Relaxed structures from a DFT study of interstitial H in amorphous In-Zn oxide (In:Zn = 5:1)

They can include metastable forms and reference structures, such as a clean host or a free molecule. Learned potentials proposed many of the starting structures, and made any amorphous part.

A periodic cell (HIn60O102Zn12, charge +1), relaxed in r2SCAN:
175
Lattice="13.3101 0 0 0 13.3101 0 0 0 13.3101" pbc="T T T"
O 12.523 5.679 0.017
O 11.042 9.255 0.129
O 12.051 12.681 0.133
In 2.595 8.694 0.236
In 12.746 10.507 0.376
O 6.684 0.383 0.452
In 5.643 2.285 0.504
In 9.889 2.536 0.529
O 2.957 12.541 0.492
O 3.545 2.179 0.729
In 8.006 5.166 0.742
Zn 11.165 6.989 0.759
O 8.019 8.8 0.825
In 5.791 8.493 0.898
O 9.624 11.949 0.904
In 13.198 3.976 1.002
O 0.354 1.805 1.134
In 3.493 5.515 1.123
O 7.707 3.155 1.304
O 1.15 9.976 1.392
In 2.234 0.871 1.555
O 4.019 9.452 1.655
In 9.534 10.076 1.745
O 9.52 6.138 1.829
H 13.147 1.493 1.933
O 6.668 6.254 1.919
In 8.01 13.025 1.853
O 11.21 3.496 1.976
O 2.456 7.247 1.969
O 9.811 1.06 2.125
In 2.988 11.211 2.083
In 11.292 12.824 2.082
O 11.83 10.834 2.368
O 5.431 1.934 2.687
O 0.895 4.687 2.727
O 12.007 6.808 2.661
O 7.765 11.146 2.679
O 1.338 12.466 2.736
In 8.105 7.618 2.78
O 4.182 4.93 2.97
O 6.118 8.611 3.035
In 0.766 6.785 3.081
O 12.423 0.805 3.282
In 7.487 2.739 3.34
In 10.733 5.084 3.277
O 9.731 8.783 3.292
O 2.152 1.891 3.488
In 0.328 10.459 3.451
O 4.503 11.902 3.453
In 3.746 8.332 3.65
O 7.542 0.69 3.727
In 3.969 3.044 3.718
In 10.896 2.147 3.797
In 6.011 5.666 3.815
O 2.358 10.024 3.884
In 6.27 10.533 3.977
In 5.41 0.319 4.095
O 9.272 3.514 4.175
In 0.834 3.423 4.382
In 11.292 8.016 4.413
O 13.285 8.567 4.366
In 0.774 0.146 4.482
O 6.22 3.773 4.628
O 12.116 3.804 4.582
O 7.678 6.753 4.677
O 2.145 6.885 4.72
O 4.831 6.912 4.985
O 9.69 11.71 5.048
O 10.729 6.06 5.139
O 4.681 9.646 5.234
O 13.033 11.672 5.218
O 4.585 1.731 5.445
O 2.68 3.781 5.441
In 3.316 11.201 5.403
O 6.363 12.288 5.42
O 10.239 1.046 5.47
O 2.446 13.028 5.632
In 8.316 13.261 5.592
Zn 6.281 7.978 5.773
O 0.518 1.826 5.87
O 7.18 9.71 5.87
In 3.497 5.631 6.057
O 10.077 8.469 6.093
In 11.3 12.555 6.056
Zn 9.271 3.014 6.173
In 1.448 8.133 6.207
In 2.629 1.688 6.348
Zn 11.851 4.84 6.314
In 8.999 6.545 6.349
In 9.111 10.276 6.415
O 7.754 1.774 6.615
In 5.948 2.89 6.618
O 1.888 10.143 6.701
Zn 13.227 10.432 7.008
O 8.279 4.657 7.113
O 10.901 3.33 7.241
O 5.084 4.685 7.18
O 12.93 8.308 7.198
In 6.189 11.056 7.198
Zn 12.405 1.941 7.392
O 2.848 7.033 7.392
O 7.214 7.305 7.442
O 11.321 10.776 7.506
O 4.288 11.834 7.529
O 8.151 12.003 7.478
O 13.249 5.087 7.611
O 11.83 0.139 7.83
O 10.613 6.478 8.05
In 10.941 8.64 8.064
O 3.11 1.416 8.26
In 6.534 5.547 8.463
O 9.04 9.502 8.486
In 2.537 10.949 8.546
Zn 7.73 1.346 8.565
O 5.812 1.745 8.584
In 9.778 4.58 8.684
In 13.063 6.786 8.77
In 4.542 0.074 8.99
O 0.192 2.182 9.02
O 0.447 10.872 9.003
Zn 12.976 3.948 9.234
In 7.293 8.429 9.241
In 3.443 7.497 9.337
O 3.823 9.557 9.334
O 6.552 10.395 9.255
In 12.009 12.009 9.338
O 8.593 2.868 9.531
O 1.371 7.839 9.56
In 8.538 11.364 9.558
O 8.318 5.654 9.825
O 5.602 7.181 9.764
O 8.539 0.186 9.88
In 1.844 1.398 9.902
O 11.995 8.466 9.947
O 2.718 12.556 9.936
O 11.095 3.67 10.092
O 5.809 4.463 10.132
Zn 5.015 2.732 10.153
In 10.127 1.753 10.419
O 13.07 5.459 10.502
O 10.566 10.98 10.589
In 0.628 9.336 10.695
O 5.491 12.581 10.682
O 11.559 0.265 10.793
O 3.264 2.599 10.791
O 3.123 6.106 10.886
In 4.889 10.505 10.893
O 8.491 8.649 11.03
In 7.622 3.925 11.119
Zn 8.55 6.737 11.449
In 10.582 8.854 11.411
In 5.07 5.917 11.639
In 7.149 0.209 11.704
O 6.4 2.233 11.717
O 1.307 0.707 11.813
In 11.308 4.893 11.797
In 1.218 6.107 11.836
O 0.183 11.019 11.806
O 8.206 11.603 11.751
O 2.974 10.157 11.922
In 2.099 12.061 11.969
O 10.369 6.816 12.128
In 10.202 12.39 12.199
O 9.393 1.093 12.347
O 7.103 5.805 12.307
In 12.752 1.07 12.427
O 0.932 8.069 12.438
O 5.889 9.534 12.383
Zn 3.084 3.276 12.516
O 9.292 4.131 12.537
Zn 7.751 9.857 12.45
O 11.861 2.9 12.722
O 4.762 4.333 13.135
O 1.825 4.635 13.263
O 4.332 7.191 13.299

A periodic cell (HIn60O102Zn12, charge +1), relaxed in HSE06:
175
Lattice="13.3101 0 0 0 13.3101 0 0 0 13.3101" pbc="T T T"
O 12.529 5.605 0.022
O 4.348 7.211 0.009
O 12.03 12.711 0.124
In 2.576 8.712 0.246
O 6.692 0.373 0.447
In 12.736 10.579 0.374
In 5.657 2.26 0.512
In 9.913 2.523 0.535
O 2.929 12.542 0.488
O 3.577 2.138 0.686
In 7.974 5.127 0.763
Zn 11.12 6.763 0.815
O 7.987 8.8 0.814
In 5.767 8.561 0.894
O 9.603 11.996 0.933
In 13.215 3.948 1.03
O 0.374 1.801 1.125
In 3.524 5.54 1.132
O 7.684 3.131 1.32
O 1.124 9.989 1.377
In 2.253 0.883 1.555
O 3.988 9.471 1.655
In 9.484 10.097 1.692
H 13.168 1.482 1.915
O 9.496 6.061 1.863
In 7.997 13.034 1.866
O 11.226 3.485 1.989
O 6.684 6.217 1.959
O 2.455 7.252 1.993
O 9.809 1.079 2.142
In 2.975 11.23 2.086
In 11.28 12.844 2.073
O 11.845 10.874 2.365
O 5.42 1.921 2.701
O 12.003 6.752 2.666
O 7.735 11.152 2.674
O 1.36 12.495 2.728
O 0.873 4.687 2.753
In 8.084 7.614 2.764
O 4.192 4.919 2.966
O 6.109 8.619 3.012
In 0.763 6.78 3.099
O 9.745 8.753 3.183
O 12.428 0.803 3.269
In 7.492 2.726 3.349
In 10.73 5.037 3.317
In 0.309 10.446 3.443
O 4.507 11.908 3.447
O 2.171 1.921 3.469
In 3.722 8.34 3.646
O 7.535 0.688 3.735
In 3.978 3.049 3.724
In 10.908 2.126 3.813
In 6.009 5.663 3.835
O 2.332 10.037 3.874
In 6.252 10.535 3.974
In 5.403 0.317 4.107
O 9.28 3.48 4.185
O 13.244 8.554 4.332
In 0.845 3.416 4.39
In 11.258 8.003 4.367
In 0.775 0.135 4.471
O 6.241 3.773 4.625
O 12.126 3.782 4.61
O 7.67 6.779 4.681
O 2.132 6.905 4.741
O 4.816 6.906 4.98
O 10.711 6.061 5.132
O 9.668 11.695 5.079
O 4.653 9.642 5.186
O 13.039 11.676 5.201
O 4.593 1.743 5.447
O 2.686 3.79 5.449
In 3.301 11.189 5.391
O 6.363 12.293 5.421
O 10.246 1.012 5.466
O 2.471 13.028 5.59
In 8.316 13.258 5.595
Zn 6.276 7.975 5.772
O 0.549 1.811 5.851
O 7.144 9.725 5.886
In 11.299 12.517 6.045
In 3.508 5.628 6.072
O 10.07 8.48 6.051
Zn 9.272 3.006 6.186
In 1.461 8.122 6.241
In 2.643 1.671 6.335
Zn 11.831 4.855 6.334
In 8.987 6.544 6.351
In 9.085 10.261 6.421
O 7.75 1.769 6.622
In 5.957 2.895 6.614
O 1.902 10.131 6.712
Zn 13.24 10.425 7.025
O 8.269 4.655 7.128
O 5.109 4.686 7.181
O 12.948 8.295 7.21
In 6.199 11.087 7.211
O 10.9 3.33 7.256
Zn 12.421 1.92 7.394
O 2.857 7.014 7.414
O 7.208 7.299 7.452
O 11.337 10.755 7.492
O 4.296 11.829 7.538
O 8.149 12.005 7.482
O 13.214 5.143 7.641
O 11.875 0.106 7.792
O 10.529 6.488 8.011
In 10.943 8.62 8.026
O 3.089 1.381 8.246
In 6.545 5.549 8.481
O 9.052 9.496 8.47
Zn 7.71 1.362 8.585
O 5.789 1.743 8.582
In 2.545 10.94 8.556
In 9.767 4.579 8.686
In 13.119 6.821 8.81
In 4.532 0.07 8.99
O 0.209 2.217 9.006
O 0.458 10.883 9.012
Zn 12.96 3.972 9.228
In 7.303 8.437 9.228
In 3.469 7.511 9.346
O 3.84 9.565 9.342
O 6.574 10.396 9.251
In 12.009 12.01 9.317
O 1.405 7.901 9.549
In 8.546 11.375 9.549
O 8.604 2.862 9.554
O 5.621 7.186 9.769
O 8.51 0.189 9.895
In 1.846 1.424 9.891
O 8.333 5.629 9.853
O 11.993 8.46 9.931
O 2.733 12.545 9.934
O 11.085 3.686 10.103
O 5.826 4.474 10.147
Zn 5.019 2.747 10.159
In 10.111 1.749 10.452
O 13.099 5.476 10.521
O 10.549 11.016 10.528
In 0.638 9.345 10.719
O 5.489 12.58 10.675
O 11.549 0.269 10.77
O 3.256 2.621 10.777
O 3.149 6.133 10.893
In 4.88 10.524 10.895
O 8.508 8.615 11.007
In 7.628 3.92 11.133
In 10.585 8.868 11.383
Zn 8.585 6.716 11.475
In 7.146 0.193 11.705
O 6.415 2.229 11.729
In 5.089 5.926 11.654
O 8.216 11.595 11.747
O 1.282 0.696 11.763
In 11.32 4.875 11.799
In 1.258 6.086 11.849
O 0.208 11.024 11.811
O 2.971 10.166 11.924
In 2.107 12.072 11.958
O 10.408 6.835 12.183
In 10.201 12.352 12.205
O 7.12 5.791 12.324
O 9.417 1.076 12.362
In 12.744 1.063 12.394
O 0.962 8.041 12.425
O 5.878 9.57 12.38
Zn 7.747 9.83 12.405
Zn 3.112 3.289 12.519
O 9.297 4.121 12.562
O 11.856 2.873 12.725
O 4.767 4.352 13.142
O 1.852 4.65 13.288
O 10.935 9.584 13.291

A periodic cell (HIn60O102Zn12, charge -1), relaxed in r2SCAN:
175
Lattice="13.3101 0 0 0 13.3101 0 0 0 13.3101" pbc="T T T"
O 0.908 2.329 0.018
O 12.457 5.554 0.04
O 4.37 7.219 0.008
O 1.953 4.909 0.055
O 11.043 9.187 0.134
In 2.574 8.701 0.263
In 12.745 10.441 0.373
O 2.642 12.666 0.427
O 6.668 0.355 0.533
In 9.882 2.494 0.538
In 5.625 2.263 0.569
Zn 11.16 6.97 0.741
In 7.989 5.127 0.772
In 5.794 8.647 0.794
O 8.009 8.812 0.802
O 9.738 11.979 0.906
In 0.024 3.968 1.009
O 3.474 2.197 1.159
In 3.626 5.591 1.208
O 7.781 3.11 1.325
O 1.175 9.973 1.392
In 1.732 0.946 1.466
O 4.037 9.615 1.53
H 13.033 0.928 1.656
In 9.592 10.112 1.735
O 9.526 6.114 1.816
O 11.349 3.423 1.924
In 8.14 13.058 1.851
O 6.663 6.164 2.003
In 2.975 11.345 2.031
In 11.577 12.936 1.986
O 9.938 1.049 2.138
O 2.589 7.318 2.161
O 11.887 10.859 2.335
O 12.05 6.769 2.631
O 7.823 11.157 2.627
O 5.541 2.017 2.743
O 0.963 4.634 2.744
In 8.078 7.608 2.737
O 1.286 12.412 2.813
O 6.095 8.681 2.94
O 4.173 4.845 3.049
In 0.81 6.729 3.113
In 10.783 5.034 3.218
O 9.747 8.74 3.221
O 1.838 1.864 3.441
In 7.543 2.755 3.372
In 3.718 2.875 3.356
O 4.534 11.934 3.412
In 3.93 8.493 3.517
In 0.372 10.439 3.464
O 7.611 0.693 3.729
In 10.914 2.096 3.842
O 2.448 10.017 3.847
O 12.095 0.358 3.946
In 5.982 5.616 3.904
In 6.385 10.586 3.974
In 5.469 0.342 4.066
O 9.352 3.532 4.124
O 0.023 8.524 4.332
In 11.309 7.996 4.367
In 0.82 3.518 4.523
In 0.798 0.136 4.559
O 12.098 3.789 4.595
O 7.601 6.851 4.678
O 6.472 3.83 4.753
O 4.705 6.953 4.908
O 1.696 6.383 4.979
O 9.689 11.765 5.046
O 10.681 6.066 5.073
O 4.799 9.683 5.218
O 13.139 11.513 5.29
O 4.584 1.727 5.376
O 2.729 3.661 5.413
In 3.359 11.188 5.388
O 6.392 12.302 5.402
O 10.103 1.175 5.596
O 2.504 13.025 5.629
In 8.316 13.3 5.661
Zn 6.211 8.035 5.768
O 7.275 9.726 5.836
In 11.38 12.65 5.829
O 0.565 1.848 5.945
In 3.438 5.564 5.994
O 10.109 8.495 6.045
Zn 9.247 3.003 6.186
In 1.426 8.033 6.185
Zn 11.772 4.909 6.309
In 8.956 6.6 6.314
In 2.689 1.67 6.375
In 9.201 10.333 6.441
In 5.902 2.893 6.586
O 1.968 10.033 6.648
O 7.686 1.791 6.697
Zn 13.246 10.425 6.987
O 8.25 4.689 7.098
O 5.04 4.69 7.164
O 12.951 8.313 7.225
In 6.231 11.03 7.166
O 10.897 3.377 7.25
Zn 12.384 1.946 7.375
O 2.914 7.021 7.352
O 7.138 7.319 7.42
O 11.302 10.75 7.518
O 4.327 11.806 7.475
O 8.155 12.009 7.484
O 13.213 5.145 7.571
O 12.011 0.076 7.655
O 10.536 6.498 7.98
In 10.943 8.64 8.049
O 3.032 1.246 8.32
In 6.5 5.535 8.462
O 9.026 9.483 8.481
In 2.6 10.812 8.484
Zn 7.681 1.376 8.644
O 5.735 1.768 8.644
In 9.707 4.614 8.661
In 13.083 6.799 8.784
In 4.588 0.013 9.015
O 0.133 2.291 9.012
O 0.501 10.845 8.97
Zn 12.845 4.029 9.162
In 7.275 8.431 9.237
O 6.554 10.404 9.229
In 3.518 7.425 9.293
O 3.905 9.444 9.284
In 12.028 12.023 9.255
O 8.591 2.876 9.601
O 1.431 7.742 9.614
In 8.533 11.389 9.559
O 8.266 5.668 9.831
O 5.645 7.128 9.789
O 8.533 0.198 9.891
In 1.82 1.672 9.9
O 12.013 8.405 9.932
O 11.047 3.798 10.038
O 3.135 12.109 10.038
O 5.781 4.416 10.146
Zn 4.998 2.673 10.311
O 13.1 5.457 10.521
O 10.593 10.931 10.546
In 10.145 1.856 10.593
O 11.462 0.242 10.687
In 0.655 9.267 10.676
O 5.654 12.626 10.685
O 3.191 6.018 10.819
In 4.817 10.6 10.825
O 8.498 8.619 11.018
O 3.262 2.523 11.061
In 7.597 3.931 11.145
O 1.028 0.287 11.167
In 10.593 8.853 11.387
Zn 8.54 6.725 11.469
In 5.066 5.843 11.676
In 7.223 0.223 11.774
O 6.389 2.241 11.804
In 11.285 4.868 11.801
In 1.314 6.111 11.763
O 0.143 10.873 11.789
O 8.265 11.582 11.757
O 2.952 10.063 11.936
In 2.036 11.947 11.881
O 10.376 6.807 12.106
In 10.243 12.367 12.155
In 12.822 1.048 12.276
O 7.084 5.808 12.346
O 5.9 9.619 12.277
O 9.25 1.008 12.407
O 11.495 2.629 12.404
Zn 7.778 9.856 12.403
O 0.932 8.01 12.474
O 9.256 4.137 12.55
Zn 2.872 3.19 12.825
O 4.769 4.261 13.231
O 12.112 12.612 13.271

A periodic cell (HIn60O102Zn12, charge -1), relaxed in HSE06:
175
Lattice="13.3101 0 0 0 13.3101 0 0 0 13.3101" pbc="T T T"
O 12.445 5.522 0.042
O 4.388 7.229 0.025
O 0.88 2.331 0.066
O 1.958 4.913 0.065
O 11.033 9.236 0.098
In 2.572 8.729 0.266
In 12.736 10.459 0.378
O 2.634 12.663 0.447
O 6.684 0.36 0.523
In 9.883 2.483 0.534
In 5.631 2.255 0.565
In 7.996 5.113 0.775
Zn 11.146 6.921 0.756
In 5.78 8.681 0.804
O 7.994 8.82 0.809
O 9.722 11.974 0.909
In 0.028 3.978 1.038
O 3.491 2.185 1.134
In 3.631 5.608 1.2
O 7.78 3.107 1.329
O 1.159 9.973 1.391
In 1.745 0.945 1.464
H 13.021 0.901 1.642
O 4.021 9.617 1.553
In 9.562 10.112 1.718
O 9.528 6.089 1.821
O 11.347 3.414 1.926
In 8.133 13.05 1.851
O 6.694 6.141 2.022
In 2.974 11.35 2.045
In 11.57 12.935 1.98
O 9.938 1.042 2.128
O 2.582 7.32 2.165
O 11.9 10.88 2.332
O 12.058 6.742 2.641
O 7.811 11.162 2.64
O 5.536 2.004 2.738
In 8.072 7.602 2.732
O 0.946 4.648 2.771
O 1.296 12.415 2.821
O 6.09 8.681 2.935
O 4.185 4.837 3.021
In 0.813 6.74 3.137
In 10.786 5.015 3.225
O 9.755 8.722 3.172
In 3.727 2.88 3.323
O 1.863 1.871 3.422
In 7.547 2.744 3.364
O 4.545 11.942 3.405
In 3.916 8.491 3.519
In 0.367 10.437 3.461
O 7.602 0.691 3.724
In 10.912 2.087 3.834
O 12.101 0.363 3.943
In 5.984 5.613 3.902
O 2.437 10.021 3.854
In 6.367 10.59 3.973
In 5.463 0.344 4.073
O 9.356 3.513 4.113
In 11.291 7.985 4.346
O 13.3 8.531 4.321
In 0.825 3.484 4.51
In 0.805 0.121 4.558
O 12.108 3.768 4.597
O 6.482 3.828 4.729
O 7.605 6.855 4.675
O 4.711 6.941 4.901
O 1.747 6.456 4.979
O 10.675 6.061 5.063
O 9.685 11.761 5.073
O 4.784 9.683 5.189
O 13.143 11.521 5.288
O 4.592 1.742 5.372
O 2.715 3.677 5.421
In 3.35 11.178 5.393
O 6.39 12.31 5.4
O 10.092 1.162 5.574
O 2.533 13.028 5.596
In 8.312 13.296 5.655
Zn 6.224 8.031 5.756
O 7.254 9.743 5.845
In 11.378 12.653 5.805
O 0.591 1.824 5.927
In 3.445 5.569 6.005
O 10.103 8.498 6.023
Zn 9.253 2.988 6.185
In 1.442 8.042 6.224
Zn 11.764 4.902 6.309
In 8.951 6.589 6.31
In 2.704 1.667 6.362
In 9.191 10.325 6.446
In 5.919 2.902 6.565
O 7.68 1.784 6.699
O 1.975 10.036 6.671
Zn 13.24 10.429 6.992
O 8.248 4.681 7.104
O 5.063 4.686 7.156
O 12.96 8.307 7.236
In 6.241 11.056 7.172
O 10.898 3.371 7.256
Zn 12.404 1.927 7.382
O 2.927 7.01 7.376
O 7.143 7.312 7.421
O 11.301 10.727 7.522
O 4.334 11.793 7.491
O 8.157 12.007 7.48
O 11.999 0.059 7.633
O 13.185 5.182 7.59
O 10.473 6.505 7.959
In 10.938 8.618 8.025
O 3.019 1.231 8.304
In 6.505 5.538 8.468
O 9.033 9.482 8.475
In 2.594 10.811 8.509
Zn 7.669 1.383 8.657
O 5.719 1.753 8.65
In 9.705 4.606 8.656
In 13.122 6.817 8.806
In 4.573 0.006 9.015
O 0.16 2.316 8.995
O 0.488 10.86 8.981
Zn 12.851 4.046 9.169
In 7.278 8.44 9.216
O 6.564 10.403 9.221
In 11.994 12.016 9.231
In 3.532 7.449 9.305
O 3.895 9.465 9.331
O 8.615 2.857 9.623
O 1.446 7.806 9.586
In 8.526 11.386 9.556
O 8.266 5.632 9.834
O 5.658 7.135 9.776
O 8.496 0.177 9.899
In 1.818 1.65 9.889
O 11.997 8.396 9.927
O 11.05 3.826 10.042
O 3.101 12.135 10.03
O 5.789 4.425 10.154
Zn 4.988 2.687 10.31
O 13.135 5.477 10.531
O 10.586 10.935 10.54
In 10.161 1.863 10.617
O 11.458 0.24 10.671
In 0.609 9.272 10.668
O 5.625 12.622 10.695
O 3.21 6.063 10.833
In 4.817 10.614 10.853
O 3.233 2.557 11.032
O 8.502 8.598 10.999
In 7.6 3.917 11.145
O 1.05 0.327 11.222
In 10.582 8.849 11.381
Zn 8.546 6.704 11.456
In 5.08 5.843 11.685
In 7.216 0.212 11.765
O 6.387 2.238 11.807
In 11.284 4.869 11.802
In 1.343 6.107 11.775
O 0.184 10.863 11.815
O 8.265 11.573 11.752
In 2.044 11.961 11.892
O 3.008 10.123 11.999
O 10.382 6.805 12.111
In 10.228 12.365 12.148
In 12.813 1.04 12.299
O 5.899 9.629 12.292
O 9.25 1 12.401
O 11.48 2.606 12.386
O 7.095 5.785 12.35
O 0.98 8.011 12.444
Zn 7.775 9.835 12.381
O 9.258 4.122 12.555
Zn 2.876 3.192 12.819
O 4.763 4.27 13.227
O 12.082 12.608 13.257

A periodic cell (HIn60O102Zn12, charge +1), relaxed in r2SCAN:
175
Lattice="13.3101 0 0 0 13.3101 0 0 0 13.3101" pbc="T T T"
O 12.474 5.307 0.154
O 12.055 12.692 0.203
In 2.601 8.753 0.258
In 12.767 10.585 0.371
O 6.596 0.317 0.479
In 5.595 2.22 0.533
In 9.651 2.354 0.489
O 2.904 12.666 0.506
In 7.919 5.078 0.769
Zn 11.152 6.609 0.842
O 8.011 8.75 0.819
O 3.441 2.359 0.858
In 5.79 8.685 0.879
O 0.238 2.069 0.957
In 0.571 4.106 0.973
O 9.582 11.978 0.963
In 3.79 5.654 1.17
O 7.669 3.055 1.324
In 1.991 0.983 1.447
O 1.152 10.005 1.392
H 11.905 2.902 1.633
O 4.024 9.598 1.605
In 9.521 10.066 1.698
O 11.064 3.287 1.95
O 9.499 5.964 1.879
In 7.942 12.976 1.883
O 6.645 6.143 2
O 2.568 7.314 2.008
In 2.955 11.32 2.087
In 11.257 12.777 2.136
O 9.75 1.006 2.197
O 11.817 10.762 2.368
O 7.695 11.071 2.641
O 5.399 1.935 2.71
O 12.043 6.705 2.651
In 8.072 7.568 2.74
O 1.222 12.524 2.681
O 1.043 4.765 2.857
O 4.21 4.935 3.046
O 6.056 8.59 3.014
In 0.837 6.857 3.097
O 9.748 8.693 3.175
In 10.738 4.992 3.325
O 2.016 1.907 3.444
In 7.462 2.697 3.376
In 0.321 10.448 3.448
O 4.474 11.919 3.478
In 3.852 3.016 3.628
In 3.798 8.368 3.659
O 12.096 0.416 3.798
O 7.494 0.653 3.761
In 10.776 2.029 3.901
In 6.051 5.615 3.931
O 2.367 10.06 3.868
In 6.259 10.526 4.003
In 5.368 0.326 4.136
O 9.261 3.506 4.172
In 11.289 7.983 4.347
O 13.29 8.523 4.328
In 0.803 3.429 4.443
In 0.792 0.141 4.488
O 12.069 3.716 4.512
O 6.289 3.738 4.707
O 7.73 6.76 4.678
O 2.214 6.943 4.727
O 4.882 6.923 5.038
O 9.673 11.739 4.996
O 10.782 6.036 5.148
O 13.119 11.569 5.243
O 4.691 9.664 5.262
O 4.52 1.759 5.427
O 2.668 3.789 5.444
In 3.319 11.215 5.408
O 6.318 12.272 5.448
O 10.081 1.091 5.639
O 2.46 13.053 5.639
In 8.261 13.246 5.661
Zn 6.35 7.965 5.793
O 0.52 1.837 5.889
O 7.22 9.702 5.852
In 11.35 12.609 5.858
In 3.511 5.634 6.046
O 10.119 8.468 6.041
Zn 9.229 2.986 6.236
In 1.481 8.157 6.21
Zn 11.861 4.833 6.333
In 2.604 1.709 6.397
In 9.056 6.55 6.351
In 9.169 10.294 6.393
O 7.679 1.777 6.669
In 5.878 2.865 6.651
O 1.934 10.147 6.713
Zn 13.244 10.471 6.975
O 8.331 4.663 7.134
O 10.928 3.334 7.228
O 5.091 4.702 7.193
O 13.001 8.304 7.238
In 6.188 11.006 7.204
Zn 12.39 1.928 7.422
O 2.84 7.024 7.394
O 7.284 7.281 7.437
O 11.314 10.759 7.44
O 4.306 11.851 7.55
O 8.148 11.959 7.458
O 13.298 5.071 7.592
O 11.988 0.068 7.672
In 10.993 8.662 8.029
O 10.686 6.487 8.05
O 3.14 1.463 8.296
In 6.59 5.532 8.453
O 9.073 9.477 8.453
In 2.536 11.005 8.541
Zn 7.751 1.379 8.618
O 5.816 1.774 8.635
In 9.817 4.58 8.699
In 13.063 6.756 8.776
In 4.571 0.09 9
O 0.206 2.162 9.032
O 0.452 10.852 8.995
Zn 13.031 3.943 9.225
In 7.389 8.399 9.242
O 6.574 10.349 9.243
In 3.537 7.519 9.268
O 3.79 9.577 9.331
In 11.985 12.024 9.256
In 8.561 11.366 9.531
O 8.676 2.843 9.611
O 5.682 7.204 9.727
O 1.416 7.699 9.712
O 8.378 5.648 9.849
O 8.516 0.159 9.866
In 1.864 1.422 9.941
O 12.057 8.437 9.924
O 2.728 12.594 9.938
O 11.164 3.716 10.038
O 5.864 4.471 10.134
Zn 5.025 2.752 10.187
O 13.155 5.414 10.549
O 10.569 10.954 10.465
In 10.187 1.764 10.603
In 0.659 9.35 10.677
O 5.502 12.573 10.685
O 11.551 0.178 10.8
O 3.271 2.647 10.837
O 3.327 6.072 10.762
In 4.922 10.511 10.857
O 8.59 8.544 11.015
In 7.629 3.902 11.132
In 10.651 8.843 11.367
Zn 8.719 6.655 11.505
In 5.207 6.005 11.619
In 1.437 6.252 11.583
In 7.177 0.161 11.725
O 8.231 11.518 11.729
O 1.301 0.715 11.83
O 6.383 2.209 11.752
In 11.361 4.74 11.834
O 0.239 11.031 11.801
O 3.026 10.193 11.935
In 2.131 12.084 11.969
O 10.536 6.793 12.242
In 10.233 12.22 12.218
O 7.177 5.867 12.326
O 5.954 9.528 12.303
O 9.204 0.877 12.369
O 11.359 2.563 12.428
Zn 7.828 9.76 12.385
In 12.743 1.062 12.466
Zn 3.252 3.405 12.527
O 0.96 8.074 12.459
O 9.226 4.105 12.578
O 4.936 4.369 13.172
O 2.123 4.946 13.186
O 10.889 9.764 13.194
O 4.424 7.282 13.272
